Relaxed point defects in ZnAlON (Pmn21)

Each is one defect in a periodic cell, named by the atoms that it adds and removes. Nearby atoms may have rearranged, and its site needn't be the most stable one. Unless it was free, the lattice is the bulk crystal's, which may come from another functional.

O in place of one Al atom (Al15N16O17Zn16, charge -1), loosely relaxed in r2SCAN:
64
Lattice="-6.2796 5.4902 5.0966 -6.2796 5.4902 -5.0966 -6.2796 -5.4902 5.0966" pbc="T T T"
N -6.278 5.15 -3.256
Zn -6.278 3.309 -2.572
Al -7.855 5.91 -2.567
N -7.82 5.802 -0.698
N -10.769 5.945 -0.738
O -9.388 3.296 -0.529
O -6.278 3.296 -0.535
Zn -10.972 2.16 -0.039
Zn -7.839 2.166 -0.028
Zn -4.717 2.166 -0.028
Al -9.388 5.029 -0.005
Al -6.277 5.03 -0.017
Zn -11.001 7.681 -0.006
O -12.558 5.593 0.434
N -6.278 -0.364 1.847
N -9.414 -0.347 1.838
N -3.143 -0.347 1.838
N -12.557 5.237 1.828
N -9.412 5.129 1.862
N -6.279 5.131 1.853
O -14.153 2.158 2.028
O -10.962 2.158 2.028
O -7.83 2.168 1.993
O -4.727 2.168 1.993
O -14.143 7.686 2.04
O -10.972 7.686 2.041
Zn -12.558 3.301 2.319
Zn -9.373 -2.183 2.526
Zn -3.182 -2.183 2.525
Al -10.981 0.421 2.53
Al -7.836 0.424 2.537
Al -4.72 0.424 2.537
Zn -9.402 3.28 2.547
Zn -6.278 3.291 2.538
Al -7.84 5.919 2.526
Al -14.177 5.961 2.532
Al -10.937 5.961 2.532
Zn -6.278 -2.155 2.684
N -11.015 0.313 4.398
N -8.068 0.455 4.357
N -17.249 5.786 4.388
N -14.116 5.813 4.385
N -10.999 5.813 4.385
N -7.867 5.786 4.389
O -12.558 3.315 4.472
O -6.277 -2.435 4.566
O -9.446 -2.194 4.567
O -15.668 3.314 4.573
O -9.448 3.314 4.572
O -6.279 3.318 4.576
Zn -14.104 2.174 5.047
Zn -11.012 2.174 5.048
Zn -7.861 -3.33 5.057
Al -9.448 -0.461 5.092
Zn -7.835 2.191 5.091
Al -15.689 5.039 5.069
Al -12.557 5.019 5.069
Al -9.427 5.039 5.069
Al -6.278 5.061 5.066
N -9.423 -0.361 6.959
O -14.123 2.158 7.091
O -10.993 2.158 7.091
Zn -9.433 -2.211 7.644
Al -10.996 0.428 7.622

O in place of one Al atom (Al15N16O17Zn16, charge -3), loosely relaxed in r2SCAN:
64
Lattice="-6.2796 5.4902 5.0966 -6.2796 5.4902 -5.0966 -6.2796 -5.4902 5.0966" pbc="T T T"
N -6.258 5.157 -3.233
Zn -6.222 3.315 -2.526
Al -7.836 5.916 -2.53
N -10.794 5.923 -0.767
N -7.804 5.797 -0.663
O -9.381 3.319 -0.511
O -6.289 3.295 -0.508
Zn -10.87 2.108 -0.028
Zn -4.758 2.139 0.016
Zn -7.846 2.158 -0.035
Al -6.279 5.02 0.018
Al -9.427 5.073 -0.004
Zn -10.993 7.596 0.02
Al -12.521 10.577 -0.009
N -6.249 -0.321 1.833
N -3.103 -0.348 1.85
N -9.415 -0.375 1.859
N -9.387 5.128 1.882
N -6.259 5.127 1.885
O -14.135 2.143 2.021
O -10.927 2.136 2.038
O -7.803 2.187 1.95
O -4.701 2.197 2.015
Zn -12.533 3.351 2.003
N -12.546 5.199 2.048
O -10.958 7.668 2.066
O -14.117 7.696 2.154
Al -10.984 5.897 2.54
Al -7.828 5.915 2.546
Zn -9.369 -2.206 2.563
Zn -3.179 -2.168 2.558
Al -10.957 0.416 2.573
Al -7.833 0.421 2.55
Al -4.686 0.445 2.557
Zn -15.672 3.292 2.562
Zn -9.374 3.271 2.576
Zn -6.27 3.276 2.572
Al -14.096 5.898 2.56
Zn -6.254 -2.065 2.776
O -7.685 -0.528 4.269
N -8.333 0.883 4.266
N -11.031 0.27 4.428
N -17.212 5.757 4.387
N -14.139 5.81 4.443
N -10.949 5.823 4.429
N -7.838 5.769 4.407
O -6.229 -2.566 4.64
O -9.523 -2.245 4.6
O -15.65 3.292 4.591
O -12.528 3.271 4.635
O -9.423 3.324 4.606
O -6.213 3.352 4.611
Zn -7.917 -3.334 5.044
Al -12.534 5.006 5.034
Al -9.386 -0.461 5.053
Zn -10.987 2.149 5.067
Zn -14.069 2.173 5.085
Al -15.672 5.007 5.102
Al -9.409 5.046 5.092
Zn -7.745 2.33 5.277
N -9.387 -0.353 6.938
O -10.966 2.157 7.139
O -14.093 2.165 7.16
Al -10.954 0.419 7.619

O in place of one Al atom (Al15N16O17Zn16, charge -5), loosely relaxed in r2SCAN:
64
Lattice="-6.2796 5.4902 5.0966 -6.2796 5.4902 -5.0966 -6.2796 -5.4902 5.0966" pbc="T T T"
N -6.286 5.184 -3.205
Zn -6.284 3.345 -2.517
Zn -9.377 3.354 -2.523
Al -7.871 5.94 -2.518
N -7.818 5.765 -0.672
N -10.796 5.992 -0.733
O -6.29 3.299 -0.496
O -9.455 3.36 -0.494
Zn -11.137 2.241 -0.179
Al -6.289 5.029 0.025
Al -9.447 5.118 0.042
Zn -11.014 7.671 0.041
Al -12.565 10.598 0.022
Zn -7.908 2.261 0.063
Zn -4.672 2.261 0.065
O -12.566 3.395 0.169
N -6.285 -0.23 1.779
N -9.438 -0.325 1.893
N -3.135 -0.321 1.893
N -6.287 5.096 1.853
N -9.384 5.198 1.919
O -7.84 2.225 2.046
Zn -6.268 -2.126 2.087
O -4.729 2.228 2.05
Zn -12.556 3.379 2.082
O -14.074 7.692 2.087
O -11.054 7.693 2.086
O -14.197 2.173 2.173
O -10.935 2.174 2.199
Zn -9.467 -2.137 2.581
Al -10.98 0.447 2.581
Al -7.844 0.463 2.58
Al -4.729 0.465 2.582
Zn -6.286 3.322 2.611
Zn -9.407 3.364 2.553
Al -14.188 5.96 2.637
Al -10.943 5.961 2.634
Al -7.713 6.138 2.592
N -12.565 5.161 2.664
N -11.037 0.269 4.426
N -8.065 0.506 4.36
N -17.257 5.815 4.475
N -7.874 5.819 4.48
N -14.256 5.955 4.514
N -10.877 5.956 4.512
O -9.401 -2.13 4.61
O -15.728 3.394 4.566
O -9.396 3.396 4.569
O -6.285 3.365 4.646
Al -12.567 5.122 4.777
Zn -14.191 2.182 4.92
Zn -10.932 2.18 4.907
O -12.563 3.298 4.886
Zn -7.729 -3.251 4.958
Al -9.409 -0.371 5.14
Zn -7.831 2.18 5.14
Al -15.726 5.087 5.143
Al -9.406 5.089 5.143
O -10.616 2.177 6.849
O -14.515 2.172 6.855
N -9.467 -0.29 7.017
Zn -9.44 -2.124 7.649
Al -11.135 0.644 7.681
O -12.561 1.82 8.227

O in place of one Al atom (Al15N16O17Zn16, charge +2, atomic moments summing to 0.7 μB), loosely relaxed in r2SCAN:
64
Lattice="-6.2796 5.4902 5.0966 -6.2796 5.4902 -5.0966 -6.2796 -5.4902 5.0966" pbc="T T T"
N -6.285 5.146 -3.219
Zn -6.284 3.3 -2.55
Al -7.869 5.908 -2.548
N -11.31 5.845 -0.728
N -7.922 5.816 -0.676
O -9.461 3.304 -0.529
O -6.286 3.322 -0.526
Zn -10.975 2.137 0.002
Zn -7.856 2.211 -0.022
Zn -4.717 2.21 -0.022
Al -9.462 4.997 0.021
Al -6.285 5.062 -0.018
Zn -11.021 7.753 0.012
N -6.284 -0.403 1.8
N -6.285 5.156 1.849
N -9.399 -0.348 1.899
N -3.172 -0.35 1.898
N -9.445 5.14 1.858
O -14.151 2.148 2.025
O -10.98 2.149 2.026
O -7.852 2.185 2.032
O -4.719 2.185 2.03
O -14.134 7.657 2.001
O -10.994 7.658 2.002
N -12.564 5.135 2.168
Al -7.797 0.44 2.392
Al -4.773 0.44 2.397
Zn -9.402 -2.206 2.529
Zn -6.287 -2.216 2.54
Zn -3.17 -2.208 2.528
Al -10.982 0.418 2.549
Zn -12.566 3.235 2.493
Zn -15.686 3.293 2.542
Zn -9.443 3.292 2.542
Zn -6.285 3.321 2.514
Al -7.855 5.912 2.524
Al -14.185 5.953 2.582
Al -10.944 5.952 2.581
N -10.928 0.324 4.42
N -7.538 0.349 4.369
N -17.265 5.793 4.406
N -14.149 5.84 4.439
N -10.981 5.839 4.439
N -7.865 5.792 4.406
O -6.286 -2.456 4.478
O -9.391 -2.187 4.567
O -15.719 3.294 4.586
O -12.566 3.282 4.553
O -9.414 3.292 4.586
O -6.286 3.319 4.562
O -6.292 -0.142 4.846
Al -12.565 5.022 5.023
Zn -7.877 -3.354 5.097
Al -9.388 -0.495 5.119
Zn -14.128 2.177 5.091
Zn -11.005 2.174 5.091
Zn -7.83 2.267 5.109
Al -15.7 5.039 5.105
Al -9.431 5.038 5.105
Al -6.285 5.056 5.097
N -9.404 -0.349 6.955
O -14.146 2.156 7.115
O -10.986 2.156 7.114
Al -10.996 0.422 7.621

O in place of one Al atom (Al15N16O17Zn16, charge -2, atomic moments summing to 0.8 μB), loosely relaxed in r2SCAN:
64
Lattice="-6.2796 5.4902 5.0966 -6.2796 5.4902 -5.0966 -6.2796 -5.4902 5.0966" pbc="T T T"
N -6.278 5.153 -3.264
Zn -6.278 3.307 -2.587
Al -7.86 5.901 -2.558
N -10.662 5.998 -0.857
N -7.796 5.793 -0.694
O -6.279 3.293 -0.553
O -9.402 3.306 -0.539
Zn -7.85 2.18 -0.059
Zn -4.707 2.179 -0.06
Zn -10.979 2.168 -0.038
Al -6.278 5.019 -0.014
Al -9.399 5.054 -0.032
Zn -11.064 7.593 0.019
O -12.558 5.657 0.68
N -9.437 -0.362 1.808
N -3.119 -0.362 1.808
N -6.278 -0.342 1.826
O -7.827 2.19 1.937
O -4.73 2.19 1.937
N -9.411 5.131 1.852
N -6.278 5.121 1.853
O -14.157 2.147 2.029
O -10.959 2.146 2.03
N -12.558 5.199 2.049
O -14.15 7.677 2.07
O -10.966 7.677 2.071
Zn -12.558 3.27 2.387
Zn -9.365 -2.179 2.517
Zn -3.191 -2.179 2.517
Al -10.976 0.41 2.539
Al -7.86 0.444 2.488
Al -4.695 0.444 2.488
Zn -6.278 3.278 2.542
Al -7.837 5.92 2.513
Zn -9.39 3.272 2.551
Al -14.184 5.946 2.563
Al -10.931 5.946 2.563
Zn -6.278 -2.107 2.691
N -8.173 0.506 4.24
N -11.039 0.303 4.403
N -17.257 5.794 4.375
N -14.14 5.814 4.415
N -10.975 5.814 4.415
N -7.857 5.794 4.375
O -12.558 3.305 4.504
O -6.278 -2.419 4.563
O -9.434 -2.184 4.557
O -15.685 3.309 4.565
O -9.431 3.309 4.565
O -6.278 3.317 4.579
Zn -14.13 2.168 5.043
Zn -10.985 2.168 5.044
Zn -7.857 -3.322 5.058
Al -9.437 -0.437 5.064
Zn -7.772 2.102 5.115
Al -15.709 5.026 5.059
Al -12.558 5.024 5.06
Al -9.406 5.026 5.059
Al -6.278 5.059 5.058
N -9.424 -0.359 6.949
O -14.116 2.161 7.089
O -11.001 2.162 7.09
Zn -9.446 -2.218 7.648
Al -10.999 0.431 7.61

O in place of one Al atom (Al15N16O17Zn16, charge -4, atomic moments summing to 0.7 μB), loosely relaxed in r2SCAN:
64
Lattice="-6.2796 5.4902 5.0966 -6.2796 5.4902 -5.0966 -6.2796 -5.4902 5.0966" pbc="T T T"
N -6.286 5.175 -3.201
Zn -9.38 3.347 -2.521
Zn -6.285 3.338 -2.515
Al -7.866 5.942 -2.529
N -7.839 5.776 -0.677
N -10.803 6 -0.746
O -6.289 3.308 -0.494
O -9.463 3.356 -0.49
Zn -11.158 2.24 -0.179
Al -6.286 5.04 0.021
Al -12.564 10.588 0.025
Zn -7.907 2.266 0.066
Zn -4.673 2.265 0.066
O -12.567 3.447 0.149
Al -9.437 5.086 0.064
Zn -11.003 7.7 0.054
N -6.285 -0.245 1.778
N -6.286 5.106 1.848
N -9.435 -0.323 1.903
N -3.136 -0.323 1.902
N -9.391 5.2 1.923
Zn -6.28 -2.143 2.084
O -7.846 2.223 2.062
O -4.728 2.224 2.062
Zn -12.561 3.387 2.073
O -14.077 7.687 2.078
O -11.052 7.689 2.079
O -14.189 2.175 2.167
O -10.943 2.176 2.181
Al -7.835 0.458 2.527
Al -4.735 0.459 2.528
Zn -9.424 3.366 2.549
Zn -9.468 -2.142 2.58
Al -10.986 0.451 2.568
Zn -6.287 3.333 2.603
Al -7.712 6.139 2.598
N -12.564 5.169 2.66
Al -14.187 5.965 2.654
Al -10.941 5.966 2.653
N -11.011 0.283 4.42
N -8.05 0.508 4.351
N -17.257 5.808 4.483
N -7.871 5.812 4.484
N -14.253 5.954 4.528
N -10.877 5.954 4.528
O -9.393 -2.136 4.61
O -6.286 3.349 4.642
O -15.739 3.381 4.571
O -9.389 3.382 4.57
Al -12.565 5.118 4.771
Zn -7.705 -3.251 4.946
Zn -14.182 2.189 4.925
Zn -10.948 2.189 4.917
O -12.565 3.3 4.884
Zn -7.848 2.209 5.15
Al -15.727 5.083 5.147
Al -9.402 5.084 5.146
Al -9.415 -0.406 5.162
O -14.509 2.174 6.858
O -10.618 2.172 6.852
N -9.457 -0.292 7.02
Zn -9.428 -2.127 7.647
Al -11.134 0.644 7.69
O -12.56 1.821 8.249

N in place of one Zn atom (Al16N17O16Zn15, charge +1), loosely relaxed in r2SCAN:
64
Lattice="-6.2796 5.4902 5.0966 -6.2796 5.4902 -5.0966 -6.2796 -5.4902 5.0966" pbc="T T T"
N -6.277 5.151 -3.255
Al -7.831 5.943 -2.583
Zn -6.28 3.342 -2.549
N -7.851 5.825 -0.707
N -10.951 5.854 -0.707
O -9.419 3.324 -0.542
O -6.28 3.318 -0.531
Zn -11.011 2.185 -0.024
Zn -7.86 2.245 0.011
Zn -4.7 2.245 0.01
Al -9.412 5.054 -0.023
Al -6.279 5.066 -0.036
Zn -11 7.681 -0.014
N -6.279 5.136 1.835
N -9.436 -0.376 1.854
N -3.118 -0.368 1.854
O -14.259 2.123 1.936
O -10.841 2.113 1.927
N -9.419 5.131 1.858
O -7.844 2.213 2.017
O -4.711 2.213 2.017
O -14.081 7.628 2.038
O -11.038 7.628 2.039
N -6.279 -0.294 2.09
N -12.577 4.797 2.156
Zn -6.279 -2.337 2.25
Zn -9.403 -2.189 2.542
Zn -3.153 -2.186 2.538
Al -11.001 0.45 2.512
Al -7.958 0.508 2.51
Al -4.601 0.509 2.51
Zn -15.652 3.29 2.533
Zn -9.465 3.289 2.535
Zn -6.278 3.309 2.55
N -12.554 3.687 2.456
Al -7.827 5.897 2.527
Al -14.361 6.028 2.681
Al -10.752 6.029 2.682
Al -6.279 -0.484 4.226
O -6.279 -2.221 4.425
N -10.987 0.334 4.389
N -7.887 0.363 4.39
N -17.266 5.812 4.385
N -7.851 5.814 4.387
N -14.117 5.838 4.482
N -10.999 5.838 4.481
O -9.418 -2.167 4.558
O -15.71 3.307 4.57
O -9.407 3.309 4.572
O -6.279 3.305 4.584
Zn -14.129 2.184 5.009
Zn -10.989 2.183 5.008
O -12.559 3.338 5.037
Zn -7.824 -3.304 5.076
Al -9.427 -0.436 5.074
Zn -7.838 2.19 5.082
Al -15.733 5.029 5.1
Al -9.384 5.03 5.101
Al -6.279 5.055 5.072
Al -12.558 5.085 5.236
N -9.418 -0.357 6.954
O -14.205 2.121 7.104
O -10.911 2.122 7.104
Al -11.011 0.406 7.623

N in place of one Zn atom (Al16N17O16Zn15, charge -1), loosely relaxed in r2SCAN:
64
Lattice="-6.2796 5.4902 5.0966 -6.2796 5.4902 -5.0966 -6.2796 -5.4902 5.0966" pbc="T T T"
N -6.275 5.094 -3.235
Zn -6.278 3.257 -2.553
Al -7.837 5.923 -2.589
N -10.958 5.833 -0.729
N -7.839 5.805 -0.717
O -9.435 3.316 -0.536
O -6.271 3.299 -0.519
Zn -11.035 2.183 0.021
Zn -4.687 2.187 0.013
Al -9.396 5.047 -0.041
Al -6.274 5.05 -0.032
Zn -10.967 7.67 -0.049
Zn -7.871 2.257 0.073
N -12.215 5.104 1.731
N -6.276 -0.258 1.797
N -9.305 5.115 1.829
N -6.274 5.122 1.838
N -9.426 -0.379 1.894
N -3.131 -0.382 1.857
O -14.198 2.102 1.963
O -10.908 2.113 1.972
O -4.69 2.19 2.031
O -14.124 7.583 2.031
O -10.97 7.637 2.005
O -7.849 2.195 2.083
Zn -6.275 -2.165 2.283
Zn -3.16 -2.205 2.535
Al -11 0.443 2.523
Al -7.847 0.436 2.502
Al -4.698 0.438 2.483
Zn -15.591 3.281 2.509
Zn -9.5 3.28 2.524
Zn -6.261 3.288 2.539
Al -7.793 5.906 2.539
Zn -9.38 -2.207 2.551
Al -10.745 5.951 2.562
N -12.941 4.781 2.734
Al -14.432 5.942 2.677
N -10.989 0.32 4.391
N -7.853 0.319 4.403
N -17.293 5.806 4.411
N -7.831 5.805 4.404
N -10.922 5.851 4.394
O -6.271 -2.184 4.475
N -14.238 5.93 4.509
O -9.405 -2.188 4.574
O -15.697 3.327 4.572
O -9.405 3.304 4.579
O -6.278 3.285 4.589
Al -6.257 -0.467 4.906
Al -12.576 5.031 4.884
Zn -14.123 2.165 5.008
Zn -10.997 2.173 5.016
O -12.564 3.262 4.963
Zn -7.789 -3.309 5.112
Al -9.435 -0.451 5.063
Zn -7.855 2.164 5.068
Al -15.747 5.045 5.141
Al -9.392 5.038 5.095
Al -6.284 5.027 5.095
N -9.523 -0.367 6.928
O -14.145 2.136 7.131
O -10.964 2.139 7.136
Al -11.044 0.42 7.639

N in place of one Zn atom (Al16N17O16Zn15, charge -3), loosely relaxed in r2SCAN:
64
Lattice="-6.2796 5.4902 5.0966 -6.2796 5.4902 -5.0966 -6.2796 -5.4902 5.0966" pbc="T T T"
N -6.278 5.072 -3.228
Zn -6.277 3.215 -2.562
Al -7.851 5.877 -2.579
N -10.958 5.853 -0.778
N -7.853 5.794 -0.694
O -9.467 3.332 -0.512
O -6.278 3.309 -0.504
Zn -11.062 2.182 0.004
Zn -7.896 2.238 0.034
Zn -4.659 2.236 0.034
Al -6.277 5.045 -0.016
Al -9.448 5.061 -0.022
Zn -10.971 7.639 0.039
N -12.555 5.534 1.568
N -6.277 -0.224 1.78
N -9.415 -0.405 1.862
N -3.14 -0.407 1.861
O -14.238 2.024 1.93
O -10.875 2.026 1.932
N -9.439 5.141 1.851
N -6.278 5.129 1.854
O -4.675 2.231 2.05
O -7.879 2.232 2.052
O -14.179 7.658 2.075
O -10.934 7.66 2.074
Zn -6.277 -2.14 2.246
Al -10.984 0.388 2.518
Al -7.855 0.462 2.451
Al -4.699 0.462 2.452
Zn -15.508 3.299 2.527
Zn -9.599 3.298 2.527
Al -7.861 5.888 2.538
Zn -9.375 -2.224 2.557
Zn -3.179 -2.226 2.557
Zn -6.276 3.28 2.552
Al -14.068 5.832 2.586
Al -11.046 5.833 2.584
N -12.566 4.515 2.826
N -7.877 0.361 4.318
N -10.982 0.305 4.402
N -17.292 5.789 4.404
N -7.822 5.789 4.404
O -6.278 -2.161 4.46
N -14.221 5.93 4.466
N -10.895 5.926 4.464
O -9.37 -2.159 4.585
O -15.696 3.314 4.578
O -9.417 3.313 4.578
O -6.278 3.271 4.604
Al -12.558 5.027 4.79
Al -6.278 -0.423 4.911
Zn -14.122 2.169 5.018
Zn -10.993 2.17 5.018
Zn -7.773 -3.308 5.099
Al -9.388 -0.429 5.075
Zn -7.863 2.147 5.136
O -12.558 3.254 5.096
Al -6.277 5.013 5.094
Al -15.713 5.057 5.098
Al -9.402 5.056 5.097
N -9.396 -0.349 6.948
O -14.143 2.117 7.141
O -10.972 2.117 7.141
Al -10.974 0.398 7.634

N in place of one Al atom (Al15N17O16Zn16, charge +2), loosely relaxed in r2SCAN:
64
Lattice="-6.2796 5.4902 5.0966 -6.2796 5.4902 -5.0966 -6.2796 -5.4902 5.0966" pbc="T T T"
N -6.287 5.164 -3.22
Al -7.883 5.92 -2.563
Zn -6.293 3.335 -2.519
N -7.918 5.815 -0.687
O -9.441 3.303 -0.526
O -6.286 3.308 -0.499
N -11.377 5.809 -0.531
Zn -11.014 2.138 -0.053
Zn -7.855 2.178 -0.006
Zn -4.717 2.18 -0.006
Al -9.432 4.986 0.043
Al -6.287 5.059 -0.016
Zn -10.984 7.839 0.042
N -12.566 5.599 0.114
N -12.568 5.371 1.462
N -6.29 -0.431 1.808
N -9.364 -0.332 1.906
N -3.214 -0.33 1.908
N -9.435 5.126 1.866
N -6.289 5.145 1.852
O -14.17 2.17 2.012
O -10.967 2.169 2.013
O -14.145 7.699 2.016
O -10.996 7.698 2.017
O -7.839 2.142 2.083
O -4.741 2.141 2.087
Zn -12.568 3.227 2.329
Zn -9.369 -2.196 2.538
Zn -3.211 -2.195 2.537
Al -10.971 0.43 2.536
Al -7.762 0.404 2.509
Al -4.818 0.403 2.509
Zn -9.427 3.28 2.549
Zn -6.29 3.319 2.524
Al -7.851 5.909 2.539
Al -14.206 5.981 2.497
Al -10.929 5.981 2.499
Zn -6.291 -2.234 2.655
N -14.109 5.825 4.348
N -10.937 0.327 4.412
O -12.569 3.326 4.389
N -17.249 5.767 4.411
N -11.024 5.825 4.351
N -7.887 5.767 4.41
O -6.288 -2.358 4.577
O -9.412 -2.187 4.571
N -7.489 0.327 4.563
O -15.675 3.297 4.589
O -9.461 3.296 4.59
O -6.29 3.313 4.576
Zn -7.84 -3.353 5.043
Al -12.568 5.014 5.029
Al -9.419 -0.502 5.138
Zn -14.085 2.18 5.07
Zn -11.053 2.182 5.07
Zn -7.875 2.338 5.132
Al -15.672 5.053 5.091
Al -9.461 5.051 5.093
Al -6.289 5.069 5.093
N -9.422 -0.363 6.963
O -14.139 2.146 7.092
O -11.001 2.145 7.093
Zn -9.434 -2.21 7.644
Al -11.006 0.418 7.637

N in place of one Al atom (Al15N17O16Zn16, charge -2), loosely relaxed in r2SCAN:
64
Lattice="-6.2796 5.4902 5.0966 -6.2796 5.4902 -5.0966 -6.2796 -5.4902 5.0966" pbc="T T T"
N -6.258 5.18 -3.237
Al -7.852 5.927 -2.577
Zn -6.297 3.339 -2.546
N -10.752 5.986 -0.776
N -7.758 5.802 -0.712
O -9.363 3.33 -0.516
O -6.268 3.31 -0.502
Zn -4.708 2.134 -0.096
Al -9.384 5.096 -0.053
Zn -11.024 7.686 -0.054
Zn -10.893 2.175 0.024
Zn -7.827 2.195 0.035
Al -6.221 5.052 0.007
N -12.778 5.207 1.689
N -6.246 -0.323 1.833
N -3.137 -0.326 1.79
N -9.433 5.152 1.825
N -9.358 -0.311 1.917
O -4.727 2.199 1.934
N -6.299 5.172 1.881
O -14.158 2.181 2.044
O -11.032 7.696 2.008
O -10.993 2.19 2.07
O -7.834 2.163 2.094
O -14.167 7.714 2.094
Al -11.075 5.915 2.328
Zn -12.603 3.355 2.439
Zn -9.419 -2.191 2.519
Zn -3.201 -2.138 2.54
Al -4.677 0.47 2.548
Zn -9.411 3.325 2.528
Al -7.876 5.961 2.537
Zn -6.261 -2.118 2.577
Al -10.957 0.434 2.574
Al -7.761 0.423 2.641
Zn -15.731 3.306 2.576
Zn -6.263 3.322 2.551
Al -14.237 5.967 2.574
O -6.196 -2.872 4.26
N -11.041 5.789 4.262
N -10.918 0.293 4.437
N -7.895 5.815 4.395
N -14.127 5.854 4.433
O -9.458 -2.186 4.546
O -12.554 3.318 4.511
N -17.219 5.778 4.453
N -7.785 0.429 4.555
O -15.649 3.341 4.608
O -9.431 3.312 4.551
O -6.286 3.372 4.588
Zn -14.123 2.16 5.041
Al -9.452 5.059 5.016
Zn -7.839 -3.218 5.085
Zn -10.982 2.156 5.052
Al -12.563 5.045 5.057
Al -15.67 5.055 5.132
Al -6.289 5.123 5.078
Al -9.297 -0.487 5.197
Zn -7.832 2.26 5.158
N -7.184 -0.679 5.442
N -9.506 -0.325 7.042
O -14.173 2.181 7.05
O -10.957 2.181 7.051
Al -11.037 0.487 7.69

N in place of one Al atom (Al15N17O16Zn16, charge -4), loosely relaxed in r2SCAN:
64
Lattice="-6.2796 5.4902 5.0966 -6.2796 5.4902 -5.0966 -6.2796 -5.4902 5.0966" pbc="T T T"
N -6.263 5.141 -3.28
Zn -6.195 3.293 -2.578
Al -7.838 5.887 -2.565
N -10.833 5.88 -0.775
N -7.823 5.776 -0.702
O -9.407 3.294 -0.576
O -6.321 3.253 -0.556
Zn -7.866 2.103 -0.086
Zn -12.398 4.93 -0.06
Zn -10.859 2.047 -0.03
Zn -4.82 2.082 0.036
O -12.464 2.966 0.033
Al -9.394 5.026 -0.038
Al -6.306 4.972 -0.019
Zn -10.926 7.648 -0.004
N -6.248 -0.109 1.687
N -9.438 -0.376 1.755
N -3.119 -0.348 1.825
N -9.405 5.087 1.832
N -6.274 5.082 1.843
O -7.841 2.213 1.878
N -12.527 5.202 1.934
O -4.669 2.207 2.048
O -10.931 7.672 2.009
O -14.156 2.109 2.062
O -10.886 2.099 2.096
O -14.104 7.698 2.092
Zn -12.518 3.263 2.26
Zn -3.263 -2.196 2.479
Al -10.942 0.377 2.542
Al -7.832 0.398 2.469
Al -4.724 0.425 2.485
Zn -6.29 3.231 2.53
Al -14.11 5.908 2.479
Al -10.953 5.925 2.502
Al -7.839 5.9 2.497
Zn -9.169 -2.128 2.616
Zn -9.37 3.25 2.571
N -7.788 -0.539 4.119
N -8.425 0.916 4.18
N -17.226 5.738 4.318
N -14.145 5.77 4.332
N -10.958 5.804 4.349
N -11.069 0.208 4.386
N -7.84 5.789 4.371
O -15.643 3.263 4.528
O -12.528 3.278 4.478
O -9.58 -2.328 4.624
O -6.217 3.329 4.578
O -9.452 3.366 4.582
Zn -7.887 -3.299 5.01
Al -9.417 -0.501 5.003
Zn -10.98 2.112 5.028
Al -15.677 4.983 5.022
Al -12.538 5.012 5.019
Al -6.25 5.074 5.041
Zn -14.036 2.167 5.101
Al -9.421 5.073 5.059
Zn -7.815 2.339 5.206
N -9.378 -0.383 6.884
O -10.873 2.062 7.002
O -14.195 2.075 7.055
Al -10.959 0.398 7.545
Zn -9.367 -2.201 7.595

N in place of one Al atom (Al15N17O16Zn16, charge +3, atomic moments summing to 0.8 μB), loosely relaxed in r2SCAN:
64
Lattice="-6.2796 5.4902 5.0966 -6.2796 5.4902 -5.0966 -6.2796 -5.4902 5.0966" pbc="T T T"
N -6.287 5.173 -3.219
Al -7.884 5.923 -2.558
Zn -6.293 3.336 -2.521
N -7.92 5.827 -0.685
O -9.443 3.306 -0.524
O -6.288 3.32 -0.502
N -11.376 5.785 -0.531
Zn -10.948 2.144 -0.021
Zn -7.84 2.183 -0.004
Zn -4.738 2.182 -0.004
Al -9.426 4.994 0.048
Al -6.288 5.068 -0.018
Zn -10.993 7.831 0.038
Al -12.568 10.559 0.008
N -12.567 5.585 0.118
N -12.568 5.341 1.462
N -6.289 -0.431 1.813
N -9.368 -0.327 1.907
N -3.21 -0.325 1.909
N -9.432 5.128 1.871
N -6.289 5.157 1.854
O -14.163 2.179 2.001
O -10.968 2.179 2.002
O -14.135 7.691 2.009
O -11.008 7.691 2.01
O -7.834 2.14 2.085
O -4.745 2.141 2.087
Zn -12.564 3.21 2.417
Zn -9.4 -2.191 2.53
Zn -3.181 -2.19 2.53
Al -10.971 0.433 2.54
Al -7.766 0.405 2.512
Al -4.813 0.405 2.512
Zn -9.409 3.284 2.549
Zn -6.29 3.325 2.514
Al -7.852 5.92 2.523
Al -14.206 5.976 2.499
Al -10.932 5.977 2.5
Zn -6.289 -2.246 2.556
N -10.936 0.337 4.413
O -12.569 3.321 4.427
N -17.252 5.789 4.41
N -14.109 5.83 4.352
N -11.027 5.829 4.353
N -7.883 5.79 4.41
O -6.286 -2.524 4.487
O -9.413 -2.187 4.573
N -7.486 0.297 4.564
O -15.697 3.31 4.584
O -9.441 3.311 4.585
O -6.29 3.323 4.57
Al -12.569 5.023 5.031
Zn -7.903 -3.345 5.076
Al -9.428 -0.497 5.143
Zn -14.112 2.187 5.072
Zn -11.027 2.188 5.072
Zn -7.867 2.336 5.132
Al -15.66 5.057 5.1
Al -9.476 5.057 5.101
N -9.425 -0.365 6.967
O -14.153 2.159 7.097
O -10.985 2.157 7.097
Zn -9.444 -2.21 7.646
Al -11.004 0.427 7.62
